Relaxed point defects in PdBa3O4 (Pmmm)

Each is one defect in a periodic cell, named by the atoms that it adds and removes. Nearby atoms may have rearranged, and its site needn't be the most stable one. Unless it was free, the lattice is the bulk crystal's, which may come from another functional.

One O vacancy (Ba24O31Pd8, charge +2), relaxed in r2SCAN:
63
Lattice="-8.1487 -7.7359 0 8.1487 -7.7359 0 0 -7.7359 9.38" pbc="T T T"
O 2.037 -11.715 0.035
O -6.111 -7.622 0.033
Pd 0.005 -0.014 0
Ba -2.045 -13.537 1.918
Ba 2.039 -13.537 1.866
Ba -6.107 -9.657 1.928
Ba -2.036 -9.67 1.878
Ba 2.04 -9.683 1.929
Ba 6.113 -9.669 1.875
Ba -2.023 -5.803 1.921
Ba 2.038 -5.804 1.937
O -4.081 -11.58 2.044
O 0.014 -7.762 2.046
O 4.069 -7.76 2.045
O 0.014 -3.843 2.047
O 0.012 -15.458 2.073
O 0.011 -11.62 2.071
O 4.073 -11.617 2.072
O -4.078 -7.722 2.071
O 2.035 -17.292 4.684
Ba -0.198 -15.613 4.683
O -2.003 -13.542 4.684
O 6.079 -13.537 4.686
Ba -8.096 -11.636 4.686
Ba -4.124 -11.629 4.682
Ba -0.2 -11.462 4.682
Ba 4.272 -11.462 4.682
O 2.039 -9.783 4.686
O -2.035 -9.67 4.685
O 6.112 -9.67 4.685
Ba -3.874 -7.881 4.682
Ba 0.05 -7.707 4.684
Ba 4.021 -7.707 4.679
O 2.037 -5.804 4.685
O 0.007 -19.315 7.322
O -4.089 -15.496 7.322
O 0.003 -15.459 7.296
O 4.062 -15.455 7.297
O -4.089 -11.58 7.323
O 0.002 -11.618 7.298
O 4.064 -11.62 7.296
O 0.007 -7.761 7.324
Ba 2.034 -17.395 7.443
Ba -6.118 -13.535 7.433
Ba 2.033 -9.686 7.443
Ba -2.034 -17.406 7.496
Ba -2.047 -13.537 7.45
Ba 2.033 -13.537 7.51
Ba 6.125 -13.539 7.451
Ba -2.039 -9.669 7.493
O 2.037 -15.361 9.336
O 2.037 -11.716 9.336
O -2.038 -19.369 9.373
Pd -4.079 -19.322 9.37
Pd 0.004 -19.324 9.378
Pd 4.07 -19.321 9.378
Pd -4.078 -15.494 9.378
Pd 0.004 -15.488 9.371
Pd 4.069 -15.491 9.37
O -2.037 -15.435 9.374
O 6.111 -15.443 9.374
O -2.037 -11.639 9.374
Pd 0.004 -11.585 9.371

One Ba vacancy (Ba23O32Pd8, charge -2), relaxed in r2SCAN:
63
Lattice="-8.1487 -7.7359 0 8.1487 -7.7359 0 0 -7.7359 9.38" pbc="T T T"
Pd 4.074 -7.769 -0.001
O -2.041 -7.659 0.05
O 2.04 -7.675 0.03
Pd -4.085 -3.897 0
O -2.038 -3.852 0.013
Pd 0 -3.874 0.002
Pd 4.084 -3.895 -0.001
Pd -0.001 -7.766 0.058
O 0.009 -15.495 1.951
Ba -1.98 -13.573 1.988
Ba 1.987 -13.572 1.987
O -4.055 -11.626 2.045
O 4.059 -11.625 2.046
Ba -2.044 -9.667 1.969
Ba 2.046 -9.667 1.969
Ba -6.156 -9.627 1.984
Ba 6.165 -9.622 1.986
Ba -2.05 -5.781 1.974
Ba 2.053 -5.789 1.971
O 0.007 -11.635 2.053
O -4.094 -7.76 2.055
O 0.003 -7.756 2.112
O 4.1 -7.757 2.057
O 0.007 -3.871 2.058
Ba 0.004 -19.16 4.687
Ba -3.95 -15.467 4.69
Ba 3.951 -15.467 4.687
O -2.205 -13.417 4.68
O 2.203 -13.418 4.677
Ba 0.003 -11.787 4.691
Ba -4.069 -11.604 4.687
Ba 4.065 -11.604 4.689
O -5.955 -9.816 4.664
O 5.954 -9.819 4.674
O -2.011 -9.691 4.699
O 2.012 -9.689 4.702
Ba 0.002 -7.733 4.698
O -2.031 -5.818 4.697
O 2.031 -5.82 4.694
O -0.005 -19.355 7.317
O -4.057 -15.495 7.322
O 4.056 -15.493 7.323
O -4.073 -11.623 7.331
O -0.008 -11.618 7.327
O 4.071 -11.622 7.331
O -0.005 -7.761 7.27
Ba -1.988 -17.345 7.381
Ba 1.981 -17.342 7.372
O -0.008 -15.484 7.428
Ba -1.992 -13.571 7.395
Ba 1.987 -13.575 7.388
Ba -6.108 -13.506 7.406
Ba 6.103 -13.513 7.411
Ba -2.048 -9.679 7.42
Ba 2.044 -9.681 7.417
O 2.03 -19.206 9.338
O -6.107 -15.393 9.328
O 6.107 -15.404 9.347
Pd 0.001 -7.773 9.321
Pd 0.002 -19.39 9.377
O -2.028 -19.227 9.351
Pd -4.075 -15.515 9.379
O 2.037 -11.617 9.37

One Pd vacancy (Ba24O32Pd7, charge -2), loosely relaxed in r2SCAN:
63
Lattice="-8.1487 -7.7359 0 8.1487 -7.7359 0 0 -7.7359 9.38" pbc="T T T"
O -6.027 -7.738 0.002
O -2.01 -7.738 0.004
Pd 4.064 -7.738 -0.001
O -2.03 -3.715 0.007
O 2.028 -3.715 0.001
Ba -1.952 -13.641 1.906
Ba 1.955 -13.639 1.907
Ba -2.068 -9.69 1.911
Ba 2.066 -9.691 1.907
Ba -6.197 -9.57 1.91
Ba 6.203 -9.568 1.909
Ba -2.066 -5.785 1.912
Ba 2.066 -5.786 1.909
O -0.003 -7.74 2.016
O -4.072 -11.61 2.054
O 0.001 -11.569 2.053
O 4.078 -11.602 2.055
O -4.073 -7.738 2.071
O 4.074 -7.74 2.07
O 0.004 -3.909 2.054
O 0.01 -15.47 2.355
O -2.056 -9.689 4.638
O 2.056 -9.686 4.637
Ba 0.004 -7.738 4.562
O -2.056 -5.785 4.639
O 2.054 -5.788 4.64
O -2.061 -17.423 4.745
O 2.058 -17.424 4.743
O -2.057 -13.526 4.745
O 2.055 -13.526 4.741
Ba -4.073 -11.607 4.687
Ba -0.001 -11.606 4.685
Ba 4.071 -11.605 4.687
Ba -4.072 -7.739 4.688
Ba 4.073 -7.736 4.687
Ba -0.001 -3.866 4.684
Ba -0.008 -15.475 4.81
O -0.011 -7.739 7.02
O -0.004 -19.307 7.318
O -4.075 -15.473 7.306
O 4.069 -15.473 7.306
O -4.079 -11.609 7.321
O -0.005 -11.64 7.319
O 4.069 -11.599 7.321
O 0.001 -15.471 7.359
Ba -2.066 -17.425 7.471
Ba 2.063 -17.425 7.467
Ba -6.201 -13.644 7.476
Ba 6.191 -13.643 7.469
Ba -2.068 -13.521 7.472
Ba 2.065 -13.52 7.466
Ba -1.959 -9.57 7.47
Ba 1.95 -9.568 7.475
O -2.031 -19.494 9.376
O 2.029 -19.494 9.378
Pd -0.001 -19.303 9.375
Pd -4.067 -15.474 9.378
Pd -0.001 -15.473 9.378
O 2.008 -15.474 9.372
O 6.025 -15.474 9.376
Pd -4.075 -11.605 9.378
Pd -0.001 -11.645 9.377
Pd 4.073 -11.605 9.378

One interstitial O atom (Ba24O33Pd8, charge -2), relaxed in r2SCAN:
65
Lattice="-8.1487 -7.7359 0 8.1487 -7.7359 0 0 -7.7359 9.38" pbc="T T T"
Pd 0.024 -15.441 0.005
O 2.028 -11.653 0.002
Pd -0.022 -11.636 0.004
Pd 4.075 -11.58 0.01
Pd 4.075 -7.763 0.009
Pd -0.023 -7.706 0.005
O 2.028 -7.694 0.001
O 6.122 -7.702 0.009
O -2.026 -3.911 0.007
Pd 0.024 -3.901 0.004
Ba -2.003 -13.552 1.937
Ba 2.007 -13.529 1.934
O -4.067 -12.007 1.936
Ba 2.007 -9.673 1.919
Ba 6.143 -9.673 1.919
O -4.068 -7.337 1.935
Ba -2.001 -5.793 1.936
Ba 2.007 -5.813 1.934
Ba -6.037 -9.672 2.006
Ba -2.111 -9.671 1.998
O 0.033 -15.481 2.059
O -0.025 -11.598 2.057
O 4.078 -11.549 2.056
O 4.076 -7.793 2.056
O -0.024 -7.746 2.059
O 0.033 -3.861 2.058
O -4.07 -9.672 3.441
O 2.1 -9.67 4.642
O 6.054 -9.67 4.643
Ba -0.017 -15.458 4.699
Ba 4.075 -15.413 4.694
O -2.033 -13.541 4.685
O 2.035 -13.536 4.684
Ba -4.073 -11.667 4.695
Ba 0.018 -11.62 4.697
Ba 4.075 -11.602 4.66
Ba 8.134 -11.619 4.698
Ba 0.018 -7.724 4.697
Ba 4.075 -7.74 4.658
O -2.032 -5.799 4.687
O 2.035 -5.805 4.683
O 1.596 -17.408 4.935
O -1.589 -9.671 4.931
O -0.022 -19.395 7.337
O -4.079 -15.476 7.261
O 4.074 -15.496 7.345
O -0.021 -15.419 7.338
O 0.018 -11.658 7.338
O -4.075 -11.582 7.346
O 4.071 -11.599 7.262
O 0.018 -7.684 7.339
Ba -2.04 -17.406 7.418
Ba -6.104 -13.532 7.423
Ba -2.044 -13.532 7.423
Ba 2.045 -13.546 7.424
Ba 6.104 -13.547 7.424
Ba 2.04 -9.671 7.42
Ba 2.01 -17.408 7.454
Ba -2.008 -9.672 7.452
O -2.05 -19.252 9.341
O -2.05 -15.563 9.34
Pd -4.074 -15.331 9.328
Pd 4.074 -11.747 9.329
O -6.097 -15.569 9.353
O 2.052 -11.51 9.351

One interstitial Ba atom (Ba25O32Pd8, charge +2), loosely relaxed in r2SCAN:
65
Lattice="-8.1487 -7.7359 0 8.1487 -7.7359 0 0 -7.7359 9.38" pbc="T T T"
O 2.064 -3.862 0.009
Pd -4.035 -11.602 0.094
Pd -0.034 -11.599 0.095
O -6.111 -7.742 0.056
O 2.039 -7.735 0.057
O -2.036 -11.605 0.425
Ba -2.037 -13.997 1.664
Ba -2.036 -9.206 1.653
Ba 2.051 -13.547 1.927
Ba 6.115 -9.778 1.903
Ba -6.124 -9.662 1.931
Ba 2.056 -9.663 1.926
Ba 2.026 -5.809 1.93
Ba -2.036 -5.696 1.902
O -0.002 -15.563 1.99
O 4.084 -7.831 1.99
O -4.067 -7.64 1.988
O -0.001 -7.642 1.988
O 4.076 -11.603 2.063
O 0.004 -3.87 2.063
O -4.194 -11.604 2.171
O 0.127 -11.599 2.17
Ba -2.038 -11.612 3.471
O -2.033 -13.744 4.607
O -2.034 -9.468 4.6
O 1.88 -17.381 4.731
Ba 0.002 -15.466 4.663
O 2.199 -13.568 4.728
Ba 4.237 -11.606 4.711
Ba 7.991 -11.605 4.713
O 2.198 -9.638 4.724
Ba -4.069 -7.744 4.663
Ba 0 -7.743 4.663
Ba 4.078 -7.728 4.661
O 1.878 -5.828 4.725
O -2.038 -17.404 4.759
O 6.112 -13.538 4.758
Ba -4.777 -11.605 4.89
Ba 0.713 -11.603 4.888
O 4.048 -15.535 7.275
O -4.102 -15.406 7.273
O 0.023 -15.404 7.273
Ba -2.039 -13.448 7.312
O -4.167 -11.598 7.334
O 0.089 -11.602 7.333
Ba -2.038 -9.759 7.311
O 0.022 -7.8 7.275
O -0.122 -19.335 7.416
Ba -2.035 -17.342 7.437
Ba 6.114 -13.599 7.433
O 4.191 -11.602 7.415
Ba 1.941 -17.379 7.514
Ba -6.207 -13.568 7.51
Ba 2.136 -13.563 7.514
Ba 2.134 -9.642 7.513
O 6.112 -15.793 9.235
O -2.036 -15.15 9.231
Pd 4.065 -15.582 9.302
Pd -4.085 -15.358 9.3
Pd 0.013 -15.358 9.3
O -2.036 -11.609 9.256
Pd 0.011 -7.847 9.302
O 2.011 -19.359 9.372
Pd 4.055 -19.334 9.378
Pd 0.019 -11.602 9.377

One interstitial Pd atom (Ba24O32Pd9, charge +2), loosely relaxed in r2SCAN:
65
Lattice="-8.1487 -7.7359 0 8.1487 -7.7359 0 0 -7.7359 9.38" pbc="T T T"
O -2.039 -11.554 0.07
O -6.108 -7.784 0.078
O -2.039 -7.791 0.071
O 2.041 -3.825 0.078
Pd -4.075 -9.67 1.233
Ba 2.139 -9.672 1.918
Ba 6.011 -9.67 1.917
O -0.088 -15.341 2.045
Ba -2.027 -13.543 1.968
Ba 2.03 -13.536 1.971
O 0.095 -11.739 2.045
O -4.067 -11.555 1.987
O 4.079 -11.649 2.037
O -4.069 -7.787 1.99
O 4.078 -7.694 2.037
O 0.096 -7.603 2.047
Ba -2.026 -5.802 1.965
Ba 2.032 -5.805 1.969
O -0.088 -4.002 2.046
Ba -6.69 -9.673 2.092
Ba -1.452 -9.671 2.091
O -2.028 -17.409 4.688
O 1.973 -17.408 4.675
Ba -4.071 -15.464 4.691
Ba -0.071 -15.445 4.726
O 2.073 -13.57 4.698
O 6.079 -13.57 4.698
O -6.078 -13.509 4.698
O -2.07 -13.508 4.697
Ba 0.074 -11.632 4.726
Ba 4.073 -11.614 4.695
Ba 8.08 -11.63 4.723
Ba -4.075 -11.542 4.676
O -1.966 -9.671 4.675
O 2.031 -9.67 4.693
Ba -4.075 -7.802 4.678
Ba 0.072 -7.714 4.725
O -0.037 -19.364 7.323
O -0.036 -15.45 7.324
O -4.079 -15.392 7.344
O 4.069 -15.444 7.302
O 4.071 -11.686 7.343
O -4.08 -11.635 7.301
O 0.028 -11.627 7.325
O 0.029 -7.715 7.323
Ba 2.024 -17.406 7.404
Ba 2.02 -13.584 7.4
Ba 6.123 -13.586 7.402
Ba -6.127 -13.494 7.403
Ba -2.023 -13.494 7.401
Ba -2.03 -9.671 7.404
Ba -2.013 -17.406 7.481
Ba 2.012 -9.673 7.485
O 2.043 -19.242 9.346
O 2.043 -15.573 9.348
O 6.106 -15.57 9.343
Pd -4.073 -15.33 9.322
Pd 4.075 -11.749 9.32
O -2.042 -11.509 9.343
Pd -0.014 -23.099 9.358
Pd 0.016 -19.452 9.359
Pd 0.016 -15.363 9.36
Pd 4.073 -15.374 9.353
Pd -4.075 -11.704 9.353
Pd -0.014 -11.716 9.359

One interstitial Pd atom (Ba24O32Pd9, charge +1, atomic moments summing to 1 μB), loosely relaxed in r2SCAN:
65
Lattice="-8.1487 -7.7359 0 8.1487 -7.7359 0 0 -7.7359 9.38" pbc="T T T"
O -2.029 -11.536 0.067
O -6.118 -7.803 0.069
O -2.029 -7.806 0.066
O 2.031 -3.803 0.069
Pd -4.073 -9.67 1.505
Ba -2.044 -13.539 1.945
Ba 2.05 -13.542 1.943
Ba 2.138 -9.67 1.902
Ba 6.015 -9.672 1.903
Ba -2.043 -5.803 1.947
Ba 2.051 -5.803 1.944
O -0.09 -15.322 2.045
O 0.097 -11.755 2.046
O -4.069 -11.685 2.002
O 4.077 -11.617 2.034
O -4.069 -7.656 2.003
O 4.079 -7.727 2.035
O 0.096 -7.588 2.044
O -0.088 -4.021 2.043
Ba -6.731 -9.671 2.056
Ba -1.418 -9.672 2.059
Ba -4.072 -11.559 4.647
Ba -4.07 -7.785 4.649
O 1.926 -17.406 4.694
Ba -4.072 -15.454 4.689
Ba -0.072 -15.43 4.731
O 2.074 -13.566 4.698
O 6.075 -13.567 4.698
O -6.071 -13.513 4.696
O -2.069 -13.513 4.699
Ba 8.077 -11.652 4.734
Ba 0.067 -11.649 4.733
Ba 4.081 -11.626 4.69
O -1.917 -9.674 4.693
O 2.026 -9.675 4.67
O 6.126 -9.669 4.667
Ba 0.068 -7.692 4.733
O -0.034 -19.381 7.32
O 4.07 -15.468 7.296
O -4.078 -15.425 7.32
O -0.036 -15.432 7.318
O 4.068 -11.653 7.319
O -4.079 -11.611 7.295
O 0.027 -11.646 7.318
O 0.026 -7.699 7.32
Ba 2.015 -17.408 7.412
Ba 2.046 -13.572 7.417
Ba 6.099 -13.571 7.41
Ba -6.105 -13.508 7.413
Ba -2.05 -13.506 7.413
Ba -2.021 -9.671 7.412
Ba -2.033 -17.409 7.5
Ba 2.03 -9.67 7.505
O 2.041 -19.251 9.334
O 2.041 -15.563 9.335
O 6.107 -15.56 9.334
Pd -4.073 -15.349 9.329
Pd 4.076 -11.728 9.328
O -2.041 -11.518 9.334
Pd -0.014 -23.089 9.352
Pd 0.015 -19.461 9.354
Pd 0.015 -15.353 9.352
Pd 4.073 -15.407 9.351
Pd -4.075 -11.674 9.35
Pd -0.014 -11.725 9.351

O in place of one Ba atom (Ba23O33Pd8, charge -2), loosely relaxed in r2SCAN:
64
Lattice="-8.1487 -7.7359 0 8.1487 -7.7359 0 0 -7.7359 9.38" pbc="T T T"
O 2.062 -11.721 0.047
Pd -4.048 -11.58 0.001
Pd 0.027 -11.583 0.004
O -2.011 -7.688 0.027
O 2.072 -7.721 0.032
O -2.007 -11.736 0.054
Pd 0.029 -7.799 0.08
O 0.042 -15.524 1.91
Ba -1.937 -13.63 2
Ba 2.001 -13.616 2.001
O -4.074 -11.589 2.05
O 4.131 -11.6 2.039
Ba -2.023 -9.71 1.974
Ba 2.084 -9.712 1.968
Ba -6.142 -9.642 1.969
Ba 6.193 -9.645 1.991
O -4.065 -7.771 2.049
Ba -2.019 -5.81 1.958
Ba 2.079 -5.811 1.96
O 0.031 -3.865 2.046
O 0.03 -11.611 2.066
O 0.031 -7.772 2.125
O 4.129 -7.768 2.06
Ba 0.004 -19.184 4.685
Ba -3.921 -15.502 4.686
Ba 3.985 -15.463 4.685
O -1.316 -14.223 4.689
O -6.095 -13.532 4.683
O 2.257 -13.418 4.686
O -2.384 -13.198 4.686
Ba 0.049 -11.796 4.685
Ba 4.103 -11.628 4.687
Ba -4.18 -11.531 4.685
O 5.985 -9.86 4.689
O -5.975 -9.766 4.681
O -2.019 -9.67 4.684
O 2.09 -9.678 4.686
Ba 0.029 -7.739 4.686
O -1.985 -5.821 4.688
O 0.023 -7.771 7.247
O 0.02 -19.337 7.326
O -4.023 -15.506 7.312
O 4.079 -15.503 7.323
O -4.082 -11.585 7.323
O 0.022 -11.61 7.307
O 4.123 -11.603 7.335
Ba -1.962 -17.382 7.385
Ba 2.002 -17.377 7.401
Ba -1.94 -13.629 7.375
Ba 1.997 -13.618 7.369
Ba 6.128 -13.552 7.419
Ba -6.072 -13.543 7.408
Ba -2.027 -9.707 7.398
Ba 2.081 -9.711 7.402
O 0.028 -15.525 7.462
O -6.075 -15.444 9.323
O -2.006 -11.729 9.323
O 2.062 -11.726 9.319
Pd 0.032 -7.799 9.292
Pd -4.043 -15.535 9.373
Pd 4.106 -15.527 9.378
O 6.138 -15.439 9.36
Pd -4.048 -11.574 9.372
Pd 0.027 -11.584 9.369

O in place of one Ba atom (Ba23O33Pd8, charge -4), loosely relaxed in r2SCAN:
64
Lattice="-8.1487 -7.7359 0 8.1487 -7.7359 0 0 -7.7359 9.38" pbc="T T T"
O 2.037 -7.692 0.049
O -2.018 -3.962 0.047
Pd 0.008 -3.79 0.002
Pd 0.003 -7.898 0.149
O -2.03 -7.696 0.089
O 0.009 -15.481 1.931
Ba -2.009 -13.6 1.93
Ba 2.017 -13.594 1.937
O 0.005 -11.643 1.997
O 4.094 -11.563 2.013
O -4.1 -11.549 2.01
Ba -2.042 -9.717 1.977
Ba 2.05 -9.715 1.977
Ba -6.179 -9.632 1.979
Ba 6.189 -9.631 1.986
O -4.088 -7.812 2.035
O 4.091 -7.813 2.033
Ba -2.051 -5.807 1.965
Ba 2.063 -5.816 1.962
O 0.023 -3.888 2.07
O 0.014 -7.743 2.2
O -2.539 -13.421 4.388
O 2.528 -13.434 4.402
Ba -0.005 -11.84 4.65
O -6.017 -9.798 4.626
O 6.027 -9.804 4.64
Ba 0.01 -19.194 4.693
Ba -3.957 -15.486 4.671
Ba 3.963 -15.492 4.663
Ba -4.107 -11.564 4.683
Ba 4.1 -11.564 4.68
O -2.065 -9.658 4.686
O 2.068 -9.66 4.686
Ba 0.012 -7.771 4.732
O -1.989 -5.823 4.707
O 1.994 -5.816 4.708
O -0.022 -13.847 5.804
O -0.001 -19.411 7.288
Ba 2.002 -17.392 7.35
O -4.025 -15.524 7.307
O 4.035 -15.529 7.303
Ba -1.877 -13.66 7.303
Ba 1.879 -13.664 7.269
O -4.042 -11.626 7.304
O 4.053 -11.617 7.301
O -0.002 -7.724 7.274
Ba -2.004 -17.398 7.356
Ba -6.066 -13.549 7.395
Ba 6.067 -13.549 7.406
O -0.011 -11.341 7.37
Ba -2.063 -9.702 7.4
Ba 2.065 -9.708 7.392
O -0.007 -15.836 7.599
Pd 0.002 -19.376 9.337
O -2.044 -19.31 9.332
O 2.046 -19.274 9.33
O -6.096 -15.507 9.282
O 6.103 -15.515 9.296
Pd -4.05 -11.586 9.349
Pd 4.048 -11.58 9.345
Pd 0.004 -7.759 9.311
Pd -4.052 -15.552 9.367
Pd 4.059 -15.551 9.364
O 2.023 -11.77 9.35

O in place of one Ba atom (Ba23O33Pd8, charge -3, atomic moments summing to 0.9 μB), relaxed in r2SCAN:
64
Lattice="-8.1487 -7.7359 0 8.1487 -7.7359 0 0 -7.7359 9.38" pbc="T T T"
O 2.04 -7.668 0.045
O -2.021 -3.96 0.032
Pd 0.004 -7.827 0.141
O -2.033 -7.664 0.077
O 0.009 -15.462 1.917
Ba -2.014 -13.578 1.9
Ba 2.021 -13.576 1.909
O -4.09 -11.565 2.01
O 0.006 -11.643 2.033
O 4.09 -11.572 2.013
Ba -2.033 -9.705 1.985
Ba 2.043 -9.701 1.989
Ba -6.172 -9.635 1.965
Ba 6.184 -9.629 1.967
O -4.095 -7.784 2.038
O 4.102 -7.782 2.037
Ba -2.048 -5.795 1.987
Ba 2.062 -5.799 1.981
O 0.017 -3.873 2.052
O 0.011 -7.734 2.177
O -2.375 -13.363 4.436
O 2.381 -13.38 4.449
O -5.988 -9.805 4.63
O 5.993 -9.817 4.639
Ba 0.011 -19.177 4.683
Ba -3.91 -15.459 4.666
Ba 3.929 -15.465 4.661
Ba -0.001 -12.045 4.691
Ba -4.094 -11.568 4.672
Ba 4.084 -11.569 4.672
O -2.059 -9.65 4.679
O 2.07 -9.645 4.683
Ba 0.007 -7.793 4.709
O -2.002 -5.813 4.705
O 2.008 -5.815 4.71
O -0.044 -14.314 5.882
O -0.001 -19.372 7.3
O -4.03 -15.498 7.308
O 4.034 -15.497 7.305
Ba 1.944 -13.639 7.337
O -4.044 -11.633 7.305
O 4.049 -11.63 7.302
O -0.009 -11.493 7.325
O 0 -7.736 7.254
Ba -2.009 -17.382 7.359
Ba 2.012 -17.381 7.353
Ba -1.965 -13.623 7.378
Ba -6.086 -13.538 7.389
Ba 6.089 -13.544 7.391
Ba -2.041 -9.706 7.382
Ba 2.042 -9.712 7.374
O -0.001 -15.74 7.575
O -2.04 -19.285 9.317
O 2.042 -19.252 9.315
O -6.099 -15.513 9.256
O 6.106 -15.521 9.273
O 2.026 -11.761 9.345
Pd 4.056 -11.585 9.349
Pd 0.004 -7.746 9.296
Pd 0.003 -19.366 9.356
Pd -4.062 -15.525 9.37
Pd 4.069 -15.519 9.368
Pd -4.057 -11.596 9.351
Pd 0.007 -11.543 9.368

O in place of one Pd atom (Ba24O33Pd7, charge -2), loosely relaxed in r2SCAN:
64
Lattice="-8.1487 -7.7359 0 8.1487 -7.7359 0 0 -7.7359 9.38" pbc="T T T"
Pd 0 -7.739 0
O -0.013 -15.474 1.098
Ba -1.968 -13.648 1.86
Ba 1.971 -13.645 1.862
Ba -2.06 -9.687 1.889
Ba 2.063 -9.688 1.892
Ba -6.175 -9.564 1.864
Ba 6.178 -9.562 1.863
Ba -2.055 -5.787 1.89
Ba 2.057 -5.785 1.893
O -4.073 -11.607 2.027
O 0.004 -11.592 2.029
O 4.078 -11.608 2.027
O -4.049 -7.737 2.039
O -0.001 -7.742 2.015
O 4.054 -7.737 2.038
O 0.002 -3.879 2.029
O 0.003 -15.474 2.566
O -2.052 -9.689 4.607
O 2.058 -9.687 4.61
Ba 0.009 -7.733 4.566
O -2.058 -5.784 4.61
O 2.063 -5.786 4.612
O -2.038 -17.416 4.725
O 2.042 -17.414 4.724
O -2.043 -13.531 4.724
O 2.048 -13.532 4.723
Ba -4.074 -11.6 4.669
Ba -0.001 -11.617 4.662
Ba 4.075 -11.597 4.668
Ba -4.072 -7.743 4.659
Ba 4.087 -7.743 4.66
Ba -0.001 -3.865 4.662
Ba 0.019 -15.469 4.932
O -0.007 -7.739 7.024
O -0.003 -19.306 7.298
O -4.039 -15.471 7.262
O 4.03 -15.47 7.26
O -4.079 -11.608 7.299
O -0.002 -11.634 7.298
O 4.071 -11.604 7.299
O -0.001 -15.473 7.374
Ba -6.202 -13.647 7.441
Ba 6.2 -13.646 7.439
Ba -1.957 -9.564 7.433
Ba 1.953 -9.562 7.438
Ba -2.073 -17.433 7.45
Ba 2.076 -17.435 7.452
Ba -2.069 -13.511 7.451
Ba 2.071 -13.507 7.453
O -5.931 -15.474 9.322
Pd -4.01 -15.475 9.336
O -1.98 -15.471 9.338
O 1.977 -15.468 9.348
Pd 4.007 -15.475 9.333
O 5.927 -15.475 9.31
O -2.032 -19.479 9.369
O 2.032 -19.479 9.366
Pd 0 -19.311 9.353
Pd -4.074 -11.606 9.352
Pd 0 -11.632 9.353
Pd 4.074 -11.604 9.353
O -2.032 -11.463 9.367
O 2.032 -11.463 9.368

O in place of one Pd atom (Ba24O33Pd7, charge -4, atomic moments summing to 1.8 μB), loosely relaxed in r2SCAN:
64
Lattice="-8.1487 -7.7359 0 8.1487 -7.7359 0 0 -7.7359 9.38" pbc="T T T"
O -1.989 -11.704 0.026
Pd 4.033 -11.553 0
O -2 -7.798 0.028
O 5.992 -7.612 0
O -2.14 -3.855 0.002
Ba -6.279 -9.548 1.812
Ba 6.285 -9.546 1.813
Ba -1.969 -13.584 1.92
Ba 1.973 -13.578 1.908
Ba -2.069 -9.67 1.916
Ba 2.069 -9.663 1.902
Ba -2.076 -5.755 1.923
Ba 2.08 -5.751 1.919
O 0.011 -11.513 2.048
O 0.012 -7.673 2.013
O -4.062 -11.539 2.069
O 4.056 -11.541 2.07
O -4.074 -7.693 2.07
O 4.067 -7.698 2.07
O 0.006 -4.016 2.177
O 0.011 -15.256 2.404
O -6.021 -13.505 4.65
O 6.023 -13.499 4.65
O -2.003 -9.657 4.628
O 2.004 -9.653 4.623
Ba 0.002 -7.742 4.55
Ba -0.006 -19.343 4.706
O 2.004 -17.392 4.747
Ba -4.071 -15.466 4.682
O -2.128 -13.501 4.73
O 2.128 -13.5 4.727
Ba -4.074 -11.552 4.686
Ba 0.007 -11.608 4.662
Ba 4.074 -11.549 4.685
Ba -4.072 -7.728 4.685
O -2.003 -17.392 4.759
Ba -0.005 -15.478 4.817
O -0.009 -7.522 6.966
O -0.005 -11.75 7.196
O -0.01 -19.249 7.322
O -4.067 -15.435 7.3
O 4.074 -15.429 7.301
O -4.083 -11.539 7.304
O 4.092 -11.539 7.302
O -0.01 -15.408 7.359
Ba -2.066 -17.398 7.477
Ba 2.071 -17.409 7.458
Ba -6.179 -13.584 7.458
Ba 6.176 -13.579 7.464
Ba -2.079 -13.485 7.458
Ba 2.078 -13.491 7.455
Ba -1.87 -9.547 7.563
Ba 1.865 -9.549 7.569
O 1.99 -19.441 9.339
O 2 -15.537 9.344
Pd -4.032 -19.288 9.373
Pd 0.001 -19.246 9.375
Pd -4.045 -15.398 9.375
Pd 0.001 -15.384 9.377
Pd 4.046 -15.398 9.377
O -5.991 -15.349 9.374
Pd 0 -11.777 9.377
O 2.14 -11.593 9.376
O 0 -9.685 9.378

O in place of one Pd atom (Ba24O33Pd7, charge -3, atomic moments summing to 0.9 μB), relaxed in r2SCAN:
64
Lattice="-8.1487 -7.7359 0 8.1487 -7.7359 0 0 -7.7359 9.38" pbc="T T T"
O -2.018 -11.672 0.012
O -2.002 -7.808 0.021
O 5.999 -7.591 -0.001
O 2.057 -3.869 0.004
Ba -6.265 -9.516 1.829
Ba 6.268 -9.519 1.825
Ba -1.955 -13.575 1.935
Ba 1.961 -13.573 1.933
Ba -2.073 -9.671 1.923
Ba 2.075 -9.664 1.911
Ba -2.083 -5.784 1.924
Ba 2.085 -5.783 1.923
O 0.008 -7.681 2.015
O -4.073 -11.563 2.054
O 4.077 -11.558 2.053
O 0.011 -11.509 2.055
O -4.074 -7.694 2.071
O 4.073 -7.696 2.071
O 0.002 -3.98 2.057
O 0.008 -15.275 2.399
O -6.044 -13.496 4.623
O 6.045 -13.496 4.624
O -2.007 -9.669 4.641
O 2.008 -9.67 4.634
Ba 0.006 -7.745 4.563
O -2.006 -17.404 4.736
O 2.008 -17.407 4.732
Ba -4.075 -15.46 4.689
Ba 4.073 -15.459 4.688
O -2.104 -13.498 4.748
O 2.106 -13.495 4.749
Ba -4.073 -11.561 4.688
Ba 0.003 -11.613 4.697
Ba 4.076 -11.559 4.688
Ba -0.003 -3.877 4.677
Ba -0.001 -15.481 4.815
O -0.008 -7.54 6.977
O -0.009 -19.244 7.318
O -4.071 -15.433 7.303
O 4.077 -15.431 7.304
O 0 -11.717 7.317
O -4.073 -11.562 7.32
O 4.07 -11.559 7.322
Ba 2.075 -17.405 7.449
O -0.009 -15.416 7.362
Ba -6.191 -13.576 7.435
Ba 6.189 -13.573 7.44
Ba -2.085 -13.518 7.449
Ba 2.085 -13.522 7.449
Ba -2.074 -17.401 7.461
Ba -1.883 -9.517 7.545
Ba 1.883 -9.518 7.546
O 2.019 -19.408 9.355
Pd -4.067 -19.316 9.378
Pd 4.067 -19.316 9.377
Pd 0 -19.24 9.376
O 2.003 -15.545 9.353
Pd -4.051 -15.4 9.376
Pd 0 -15.398 9.378
Pd 4.052 -15.4 9.378
O -5.998 -15.326 9.375
Pd 0.001 -11.734 9.377
O -2.056 -11.605 9.372
O 0.001 -9.628 9.377
